Relaxed structures: Lu3ScO6

In Lu3ScO6, every Sc atom was replaced by Y, In or Bi. Each began in the structure of Lu3ScO6, and the atoms and the lattice relaxed within its symmetry.

Lu3ScO6 (R-3), relaxed in PBEsol (VASP):
{"group": "R-3", "cell": {"a": 9.246, "c": 10.761}, "sites": [["Lu", "18f", 0.0413, 0.2667, 0.2062], ["O", "18f", 0.0259, 0.2114, 0.4026], ["O", "18f", 0.028, 0.1866, 0.8771], ["Sc", "3a", 0, 0, 0], ["Sc", "3b", 0, 0, 0.5]]}

Lu3YO6 (R-3), relaxed in r2SCAN (VASP):
{"group": "R-3", "cell": {"a": 9.439, "c": 11.13}, "sites": [["Lu", "18f", 0.039, 0.2655, 0.2095], ["O", "18f", 0.024, 0.22, 0.4018], ["O", "18f", 0.028, 0.1884, 0.8677], ["Y", "3a", 0, 0, 0], ["Y", "3b", 0, 0, 0.5]]}

Lu3YO6 (R-3), relaxed in PBEsol (VASP):
{"group": "R-3", "cell": {"a": 9.379, "c": 11.07}, "sites": [["Lu", "18f", 0.0387, 0.2652, 0.2099], ["O", "18f", 0.024, 0.2203, 0.4022], ["O", "18f", 0.0281, 0.1883, 0.8674], ["Y", "3a", 0, 0, 0], ["Y", "3b", 0, 0, 0.5]]}

Lu3InO6 (R-3), relaxed in PBEsol (VASP):
{"group": "R-3", "cell": {"a": 9.334, "c": 10.908}, "sites": [["In", "3a", 0, 0, 0], ["In", "3b", 0, 0, 0.5], ["Lu", "18f", 0.0404, 0.266, 0.2075], ["O", "18f", 0.025, 0.2167, 0.4024], ["O", "18f", 0.0283, 0.1876, 0.8714]]}

Lu3BiO6 (R-3), relaxed in PBEsol (VASP):
{"group": "R-3", "cell": {"a": 9.488, "c": 11.284}, "sites": [["Bi", "3a", 0, 0, 0], ["Bi", "3b", 0, 0, 0.5], ["Lu", "18f", 0.038, 0.2639, 0.2107], ["O", "18f", 0.0205, 0.2277, 0.4009], ["O", "18f", 0.0282, 0.1893, 0.8584]]}

Lu3YO6 (R-3), held on the lattice of Lu3ScO6, relaxed in r2SCAN (VASP):
{"group": "R-3", "cell": {"a": 9.297, "c": 10.81}, "sites": [["Lu", "18f", 0.0393, 0.2658, 0.2086], ["O", "18f", 0.0222, 0.2193, 0.4018], ["O", "18f", 0.0283, 0.189, 0.8671], ["Y", "3a", 0, 0, 0], ["Y", "3b", 0, 0, 0.5]]}

Lu3YO6 (R-3), held on the lattice of Lu3ScO6, relaxed in PBEsol (VASP):
{"group": "R-3", "cell": {"a": 9.245, "c": 10.76}, "sites": [["Lu", "18f", 0.0393, 0.2658, 0.2087], ["O", "18f", 0.0224, 0.2195, 0.4019], ["O", "18f", 0.0285, 0.189, 0.867], ["Y", "3a", 0, 0, 0], ["Y", "3b", 0, 0, 0.5]]}
